Relaxed structures: Fm-3m BaSe(100) on R-3m RbLuO2(10-11)

6 cells of BaSe(100) on 6 of RbLuO2(10-11), with [03-1] along [2-531]; the film is strained by +4.9% and −4.2% in the plane and +0.1% along its normal. The learned potential PET-MAD placed the film on the substrate, for up to three pairs of terminations. DFT then relaxed up to 6 Å on each side of the interface, with the rest of the substrate held and the rest of the film rigid, and the same atoms of each slab alone.

The interface (36 Ba, 42 Lu, 84 O, 42 Rb and 36 Se atoms), relaxed in r2SCAN+rVV10:
240
Lattice="-8.4161 6.5175 0 -3.3664 -13.0349 0 0 0 53.76" pbc="T T F"
Rb -3.369 -8.421 6.709
Rb -5.052 -1.903 6.709
Rb -6.735 4.614 6.709
O -8.474 -7.167 8.423
O -4.993 -7.139 8.398
O -10.157 -0.649 8.423
O -6.676 -0.622 8.398
O -3.424 -0.649 8.423
O -8.36 5.896 8.398
Lu -6.736 -6.204 9.268
Lu -10.098 -6.112 9.345
Lu -3.365 -6.112 9.345
Lu -8.419 0.314 9.268
Lu -1.687 0.314 9.268
Lu -5.049 0.406 9.345
O -3.387 -11.332 10.022
O -8.393 -4.83 10.034
O -5.07 -4.814 10.022
O -1.66 -4.83 10.034
O -6.753 1.703 10.022
O -3.343 1.688 10.034
Rb -5.058 -9.182 10.33
Rb -6.741 -2.664 10.33
Rb -8.424 3.853 10.33
Rb -10.096 -2.65 10.372
Rb -3.363 -2.651 10.372
Rb -5.046 3.867 10.372
O -10.101 -6.898 11.314
O -6.729 -6.917 11.282
O -3.368 -6.898 11.314
O -8.412 -0.4 11.282
O -5.051 -0.381 11.314
O -1.679 -0.4 11.282
Lu -3.375 -12.127 12.096
Lu -8.409 -5.611 12.099
Lu -5.058 -5.61 12.096
Lu -1.676 -5.611 12.099
Lu -6.741 0.908 12.096
Lu -3.359 0.906 12.099
O -5.049 -10.898 12.897
O -10.098 -4.38 12.89
O -6.732 -4.38 12.897
O -3.365 -4.38 12.89
O -8.415 2.137 12.897
O -5.049 2.137 12.89
Rb -6.733 -8.691 13.532
Rb -3.366 -8.691 13.532
Rb -8.416 -2.174 13.532
Rb -5.05 -2.174 13.532
Rb -1.683 -2.174 13.532
Rb -6.733 4.344 13.532
O -3.366 -12.976 14.178
O -8.416 -6.459 14.178
O -5.05 -6.459 14.178
O -1.683 -6.459 14.178
O -6.733 0.059 14.178
O -3.366 0.059 14.178
Lu -10.099 -5.215 14.973
Lu -6.733 -5.215 14.973
Lu -3.366 -5.215 14.973
Lu -8.416 1.302 14.973
Lu -5.05 1.302 14.973
Lu -1.683 1.303 14.973
O -3.366 -10.489 15.769
O -8.416 -3.971 15.769
O -5.05 -3.971 15.769
O -1.683 -3.971 15.769
O -6.733 2.546 15.769
O -3.366 2.546 15.769
Rb -8.416 -8.256 16.415
Rb -5.05 -8.256 16.415
Rb -10.099 -1.739 16.415
Rb -6.733 -1.739 16.415
Rb -3.366 -1.739 16.415
Rb -8.416 4.779 16.415
O -10.099 -6.024 17.061
O -6.733 -6.024 17.061
O -3.366 -6.024 17.061
O -8.416 0.494 17.061
O -5.05 0.494 17.061
O -1.683 0.494 17.061
Lu -3.366 -11.298 17.856
Lu -8.416 -4.78 17.856
Lu -5.05 -4.78 17.856
Lu -1.683 -4.78 17.856
Lu -6.733 1.737 17.856
Lu -3.366 1.737 17.856
O -5.05 -10.054 18.651
O -10.099 -3.537 18.651
O -6.733 -3.537 18.651
O -3.366 -3.537 18.651
O -8.416 2.981 18.651
O -5.05 2.981 18.651
Rb -6.733 -7.822 19.298
Rb -3.366 -7.822 19.298
Rb -8.416 -1.304 19.298
Rb -5.05 -1.304 19.298
Rb -1.683 -1.304 19.298
Rb -6.733 5.213 19.298
O -3.366 -12.107 19.944
O -8.416 -5.589 19.944
O -5.05 -5.589 19.944
O -1.683 -5.589 19.944
O -6.733 0.928 19.944
O -3.366 0.928 19.944
Lu -5.05 -10.863 20.739
Lu -10.099 -4.346 20.739
Lu -6.733 -4.345 20.739
Lu -3.366 -4.346 20.739
Lu -8.416 2.172 20.739
Lu -5.05 2.172 20.739
O -6.733 -9.619 21.534
O -3.366 -9.619 21.534
O -8.416 -3.102 21.534
O -5.05 -3.102 21.534
O -1.683 -3.102 21.534
O -6.733 3.416 21.534
Rb -8.416 -7.387 22.18
Rb -5.05 -7.387 22.18
Rb -10.099 -0.869 22.18
Rb -6.733 -0.869 22.18
Rb -3.366 -0.869 22.18
Rb -8.416 5.648 22.18
O -5.07 -11.659 22.808
O -10.102 -5.157 22.791
O -6.714 -5.17 22.812
O -3.36 -5.136 22.792
O -8.41 1.373 22.821
O -5.052 1.387 22.818
Lu -3.381 -10.418 23.603
Lu -8.414 -3.954 23.567
Lu -5.021 -3.954 23.595
Lu -1.704 -3.949 23.606
Lu -6.739 2.591 23.587
Lu -3.359 2.589 23.622
O -6.732 -2.668 24.315
O -10.1 -2.712 24.372
O -3.357 -2.646 24.388
O -8.416 3.861 24.353
O -5.035 3.858 24.429
O -5.066 -9.234 24.512
Rb -5.143 -0.346 25.041
Rb -10.135 -6.893 25.075
Rb -6.417 -6.908 25.139
Rb -8.723 -0.36 25.117
Rb -1.647 -0.365 25.113
O -3.386 -11.275 25.597
O -8.374 -4.763 25.663
O -5.014 -4.631 25.747
O -6.755 1.831 25.717
O -3.394 1.764 25.732
O -1.698 -4.606 25.758
Lu -10.068 -3.469 26.333
Lu -6.725 -3.306 26.299
Lu -8.41 3.213 26.348
Lu -3.37 -3.283 26.399
Lu -5.094 3.132 26.406
Lu -5.038 -10.037 26.491
O -8.453 -2.298 27.014
O -5.097 -2.137 27.065
Rb -3.427 -6.701 27.209
O -1.591 -2.177 27.24
O -6.747 4.327 27.166
O -6.762 -8.995 27.433
O -3.279 -9.38 27.604
Rb -8.277 -6.66 27.709
Rb -7.108 -0.233 28.02
Rb -3.34 -0.222 27.99
Ba -8.501 5.042 29.547
Ba -2.59 -9.806 30.139
Ba -7.074 -8.938 30.186
Se -6.769 2.372 30.308
Se -1.994 1.38 30.438
Se -4.33 -7.027 30.508
Se -3.198 -2.868 30.524
Se -9.118 -6.036 30.578
Ba -6.166 -4.38 30.752
Se -7.961 -1.688 30.784
Ba -9.813 0.994 30.849
Ba -4.988 -0.219 31.029
Se -7.239 -8.872 33.727
Ba -4.36 -7.245 33.849
Ba -9.145 -6.151 33.794
Se -10.921 -3.383 33.816
Ba -1.948 1.476 33.794
Ba -6.802 2.641 33.828
Se -6.113 -4.471 33.891
Ba -3.107 -2.835 33.907
Se -9.774 0.953 33.933
Se -8.645 5.246 33.865
Ba -8.039 -1.823 33.968
Se -5 -0.135 34.018
Ba -7.247 -8.836 37.173
Se -4.301 -7.207 37.173
Se -9.07 -6.121 37.173
Ba -6.125 -4.492 37.173
Ba -10.894 -3.405 37.173
Se -3.179 -2.862 37.173
Se -7.948 -1.776 37.173
Ba -5.003 -0.147 37.173
Ba -9.772 0.94 37.173
Se -2.057 1.483 37.173
Se -6.826 2.569 37.173
Ba -8.649 5.285 37.173
Se -7.247 -8.836 40.479
Ba -4.301 -7.207 40.479
Ba -9.07 -6.121 40.479
Se -6.125 -4.492 40.479
Se -10.894 -3.405 40.479
Ba -3.179 -2.862 40.479
Ba -7.948 -1.776 40.479
Se -5.003 -0.147 40.479
Se -9.772 0.94 40.479
Ba -2.057 1.483 40.479
Ba -6.826 2.569 40.479
Se -8.649 5.285 40.479
Ba -7.241 -8.83 43.792
Se -4.3 -7.202 43.786
Se -9.069 -6.116 43.786
Ba -6.118 -4.485 43.792
Ba -10.888 -3.399 43.792
Se -3.178 -2.857 43.786
Se -7.947 -1.771 43.786
Ba -4.996 -0.14 43.792
Ba -9.765 0.946 43.792
Se -2.055 1.488 43.786
Se -6.825 2.574 43.786
Ba -8.643 5.291 43.792
Se -7.242 -8.831 47.036
Ba -4.297 -7.203 47.012
Ba -9.066 -6.116 47.012
Se -6.12 -4.486 47.036
Se -10.889 -3.4 47.036
Ba -3.174 -2.858 47.012
Ba -7.944 -1.771 47.012
Se -4.998 -0.141 47.036
Se -9.767 0.945 47.036
Ba -2.052 1.487 47.012
Ba -6.821 2.574 47.012
Se -8.645 5.29 47.036

The strained slab of Fm-3m BaSe(100) alone (36 Ba and 36 Se atoms), relaxed in r2SCAN+rVV10:
72
Lattice="-8.4161 6.5175 0 -3.3664 -13.0349 0 0 0 30.24" pbc="T T F"
Ba -7.243 -8.838 6.933
Se -4.297 -7.208 6.908
Se -9.066 -6.121 6.908
Ba -6.121 -4.494 6.932
Ba -10.891 -3.409 6.932
Se -3.174 -2.864 6.907
Se -7.943 -1.775 6.907
Ba -4.996 -0.148 6.928
Ba -9.768 0.936 6.932
Se -2.049 1.482 6.907
Se -6.82 2.566 6.906
Ba -8.645 5.281 6.931
Se -7.246 -8.839 10.16
Ba -4.299 -7.213 10.155
Ba -9.07 -6.128 10.156
Se -6.123 -4.495 10.162
Se -10.893 -3.41 10.161
Ba -3.179 -2.867 10.154
Ba -7.947 -1.781 10.154
Se -5.001 -0.15 10.162
Se -9.772 0.936 10.161
Ba -2.054 1.478 10.155
Ba -6.826 2.562 10.155
Se -8.649 5.28 10.16
Ba -7.248 -8.846 13.471
Se -4.303 -7.217 13.471
Se -9.072 -6.131 13.471
Ba -6.126 -4.501 13.471
Ba -10.895 -3.415 13.471
Se -3.181 -2.872 13.471
Se -7.95 -1.786 13.471
Ba -5.004 -0.156 13.471
Ba -9.773 0.93 13.471
Se -2.058 1.473 13.471
Se -6.828 2.559 13.471
Ba -8.651 5.275 13.471
Se -7.248 -8.846 16.777
Ba -4.303 -7.217 16.777
Ba -9.072 -6.131 16.777
Se -6.126 -4.501 16.777
Se -10.895 -3.415 16.777
Ba -3.181 -2.872 16.777
Ba -7.95 -1.786 16.777
Se -5.004 -0.156 16.777
Se -9.773 0.93 16.777
Ba -2.058 1.473 16.777
Ba -6.828 2.559 16.777
Se -8.651 5.275 16.777
Ba -7.242 -8.84 20.09
Se -4.301 -7.212 20.084
Se -9.07 -6.125 20.084
Ba -6.12 -4.495 20.09
Ba -10.889 -3.409 20.09
Se -3.179 -2.867 20.084
Se -7.948 -1.78 20.084
Ba -4.998 -0.15 20.09
Ba -9.767 0.936 20.09
Se -2.057 1.478 20.084
Se -6.826 2.565 20.084
Ba -8.645 5.281 20.09
Se -7.244 -8.841 23.334
Ba -4.298 -7.212 23.31
Ba -9.067 -6.126 23.31
Se -6.122 -4.496 23.334
Se -10.891 -3.409 23.334
Ba -3.176 -2.867 23.31
Ba -7.945 -1.781 23.31
Se -5 -0.151 23.334
Se -9.769 0.935 23.334
Ba -2.054 1.478 23.31
Ba -6.823 2.564 23.31
Se -8.647 5.28 23.334
